Relaxed point defects in TiS2 (R-3m)

Each is one defect in a periodic cell, named by the atoms that it adds and removes. Nearby atoms may have rearranged, and its site needn't be the most stable one. Unless it was free, the lattice is the bulk crystal's, which may come from another functional.

One interstitial Br atom (BrS32Ti16, charge -1), relaxed in r2SCAN+rVV10:
49
Lattice="6.8203 -3.9377 -6.3034 0 7.8754 -6.3034 6.8203 3.9377 6.3034" pbc="T T T"
Ti 6.919 3.983 -12.106
Br 8.534 4.943 -10.154
S 5.164 2.999 -7.811
S 6.974 -0.043 -7.685
S 8.509 2.968 -7.69
S 6.824 5.916 -7.668
S 10.234 5.92 -7.675
S 3.431 6.065 -7.649
Ti 5.05 4.919 -6.36
Ti 6.835 1.931 -6.348
Ti 8.495 4.925 -6.213
Ti 8.525 -1.079 -5.833
Ti 3.332 7.924 -5.8
S 5.032 1.003 -5.065
S 3.385 3.841 -5.059
S 6.346 -1.693 -4.874
S 6.787 3.909 -4.926
S 10.282 3.911 -4.939
S 1.704 6.343 -4.9
S 8.526 6.926 -4.917
S 8.53 1.058 -4.837
S 5.176 6.849 -4.823
S 11.871 6.854 -4.833
S 6.87 3.954 -1.663
S 10.191 3.965 -1.658
S 8.518 6.834 -1.674
S 8.521 0.911 -1.504
S 5.054 6.938 -1.519
S 4.999 0.891 -1.355
S 12.048 0.897 -1.374
S 3.27 3.905 -1.403
S 6.806 10.008 -1.356
S 1.706 0.991 -1.031
Ti 5.157 3.01 -0.351
Ti 11.877 2.993 -0.343
Ti 8.499 8.745 -0.34
Ti 8.516 2.951 -0.212
Ti 6.833 5.912 -0.207
Ti 10.274 5.904 -0.195
Ti 3.449 5.891 -0.071
Ti 5.128 8.864 -0.065
Ti 6.812 0.045 -0.023
Ti 10.255 0.047 -0.033
S 10.173 2.036 1.248
S 5.188 4.947 1.223
S 8.517 4.916 1.188
S 6.858 7.779 1.233
S 6.888 2.039 1.254
S 3.901 2.246 1.433

One interstitial Br atom (BrS32Ti16, charge +1), loosely relaxed in r2SCAN+rVV10:
49
Lattice="6.8203 -3.9377 -6.3034 0 7.8754 -6.3034 6.8203 3.9377 6.3034" pbc="T T T"
S 5.118 3.084 -7.752
S 6.834 6.046 -7.78
S 10.191 6.025 -7.796
S 6.826 0.121 -7.74
S 8.534 3.036 -7.721
S 3.323 5.979 -7.628
Ti 5.141 -0.863 -6.386
Ti 8.569 5.021 -6.375
Ti 5.199 5.122 -6.429
Ti 8.533 -0.898 -6.32
Ti 6.808 2.101 -6.311
Ti 10.186 2.094 -6.268
Ti 1.696 4.901 -6.03
S 6.763 -1.87 -4.978
S 5.11 1.026 -4.971
S 6.841 4.058 -4.957
S 5.127 7.021 -4.964
S 11.931 7.013 -4.996
S 8.508 1.08 -4.905
S 3.697 3.858 -4.869
S 10.195 4.056 -4.94
S 8.537 6.988 -4.919
Br 1.695 7.142 -4.713
S 1.932 4.086 -3.866
S 5.159 1.105 -1.491
S 11.896 1.088 -1.521
S 6.812 4.023 -1.462
S 10.195 3.993 -1.508
S 5.089 6.987 -1.486
S 1.712 1.093 -1.442
S 8.515 1.101 -1.443
S 3.412 4.06 -1.373
S 6.914 9.923 -1.361
S 8.511 7.065 -1.337
Ti 3.528 0.169 -0.172
Ti 13.501 0.158 -0.176
Ti 10.237 5.887 -0.177
Ti 5.114 8.999 -0.154
Ti 6.739 5.969 -0.109
Ti 6.866 0.127 0.007
Ti 10.177 0.111 -0.024
Ti 8.521 3.036 0.023
Ti 5.122 3.091 -0.036
S 3.438 2.063 1.343
S 8.541 5.024 1.31
S 6.82 2.071 1.401
S 10.231 2.061 1.365
S 5.115 4.994 1.379
S 6.49 7.881 1.402

One interstitial Br atom (BrS32Ti16, charge +3), relaxed in r2SCAN+rVV10:
49
Lattice="6.8203 -3.9377 -6.3034 0 7.8754 -6.3034 6.8203 3.9377 6.3034" pbc="T T T"
S 6.819 -0.097 -7.828
S 5.084 2.887 -7.764
S 8.511 2.909 -7.804
S 3.31 5.903 -7.834
S 6.794 5.862 -7.794
S 10.247 5.89 -7.789
Ti 6.876 1.796 -6.518
Ti 4.93 4.945 -6.508
Ti 8.572 4.943 -6.514
Ti 3.549 1.854 -6.261
Ti 11.898 4.872 -6.286
S 6.85 -2.03 -4.954
S 8.468 0.923 -4.994
S 3.357 3.91 -5.04
S 10.159 3.918 -4.964
S 5.04 6.842 -5.025
S 8.48 6.827 -4.977
S 5.174 0.875 -4.936
S 1.669 6.901 -4.948
S 11.903 6.878 -4.928
Br 6.744 3.826 -4.849
S 7.746 5.593 -2.849
S 11.896 0.933 -1.481
S 1.655 0.958 -1.501
S 5.077 1.005 -1.497
S 3.435 3.913 -1.474
S 6.787 9.799 -1.459
S 8.514 0.968 -1.425
S 10.253 3.884 -1.405
S 6.909 4.018 -1.411
S 8.533 6.786 -1.388
S 5.142 6.854 -1.351
Ti 3.411 -0.001 -0.132
Ti 6.786 -0.011 -0.117
Ti 1.663 2.894 -0.08
Ti 3.414 5.893 -0.06
Ti 10.295 -0.02 -0.043
Ti 4.973 2.909 -0.012
Ti 8.561 2.881 0.049
Ti 11.909 2.873 -0.03
Ti 8.402 8.977 0.02
Ti 6.798 5.853 0.228
S 6.79 1.944 1.314
S 3.389 1.917 1.354
S 10.266 1.905 1.404
S 5.034 4.864 1.429
S 6.812 7.903 1.44
S 8.546 4.874 1.452
Ti 6.809 3.932 6.219
